Relaxed structures: In0.1875Al0.8125As0.75P0.25/Al0.0625Ga0.9375As0.4375P0.5625 on GaAs(001)

Each layer is strained to the substrate's lattice, and an alloy is one quasirandom cell.

A superlattice of the two layers (Al21As29Ga22In5P19), relaxed in r2SCAN:
96
Lattice="7.9917 0 0 0 7.9917 0 0 0 33.4377" pbc="T T T"
Al 7.953 0.012 0.712
Al 4.002 4.015 0.697
Al 7.985 3.972 0.682
Al 4.034 7.962 0.727
As 1.996 4.075 2.092
As 5.996 4.071 2.078
As 1.997 7.913 2.092
P 5.995 7.915 2.061
Al 5.998 6.039 3.505
In 5.96 1.956 3.58
Al 1.994 5.996 3.595
In 2.039 1.998 3.655
As 4.038 6.003 4.976
As 7.949 6.003 4.983
P 4.029 1.994 5.2
As 7.966 1.995 5.201
Al 4.067 4.004 6.441
Al 4.062 7.986 6.45
Al 7.92 4.05 6.481
Al 7.925 7.942 6.49
As 2.007 4.099 7.773
As 2.007 7.887 7.771
P 5.984 4.005 7.87
P 5.984 7.983 7.871
Al 5.992 1.997 9.211
Al 5.986 5.993 9.198
In 1.996 1.99 9.293
Al 2.004 6 9.275
As 4.018 6.002 10.644
As 7.968 6.001 10.643
As 4.12 1.986 10.778
As 7.864 1.987 10.781
Al 4.018 4.04 12.091
Al 7.968 4.036 12.101
Al 4.062 7.941 12.133
Al 7.922 7.945 12.142
As 2.004 4.089 13.475
As 5.986 4.11 13.511
As 2.003 7.9 13.468
P 5.986 7.881 13.521
In 2.04 1.994 15.016
In 5.955 1.969 14.976
Al 2.007 6.001 14.994
Al 5.984 6.032 14.988
As 4.002 6 16.428
As 7.985 5.998 16.403
P 4.013 1.998 16.575
As 7.978 1.999 16.568
Ga 4.038 0.022 17.863
Ga 4.006 3.978 17.869
Ga 7.982 4.036 17.889
Ga 7.951 7.953 17.881
P 1.999 4.004 19.189
P 5.994 4.008 19.203
As 1.999 7.988 19.234
P 5.993 7.985 19.229
Ga 6.036 2.014 20.535
Ga 5.987 5.984 20.53
Al 1.956 2.059 20.565
Ga 2.007 5.936 20.557
As 4.001 2.027 21.921
P 7.986 2.028 21.906
As 7.987 5.971 21.935
As 4.002 5.969 21.954
Ga 0 0.06 23.24
Ga 3.997 0.01 23.298
Ga 7.984 3.943 23.327
Ga 4.004 3.989 23.384
As 1.981 0.017 24.673
As 6.012 0.016 24.673
P 1.982 3.978 24.671
P 6.011 3.979 24.67
Ga 5.998 2.054 26.048
Ga 1.944 5.944 26.01
Ga 6.047 5.937 26.003
Ga 1.994 2.047 26.056
P 4.003 2.024 27.359
P 7.986 2.022 27.36
As 4.003 5.97 27.365
P 7.985 5.966 27.367
Ga 7.949 0.004 28.637
Ga 4.042 0.056 28.684
Ga 7.99 3.987 28.71
Ga 3.996 3.941 28.755
As 1.982 0.023 30.019
P 6.012 0.022 30.017
P 6.009 3.971 30.042
P 1.981 3.968 30.056
Ga 1.993 5.959 31.342
Ga 6 5.994 31.301
Al 1.94 2.026 31.437
Ga 6.049 1.994 31.392
As 4.009 5.995 32.717
As 7.98 5.995 32.737
As 4.005 1.987 32.778
P 7.979 1.989 32.801
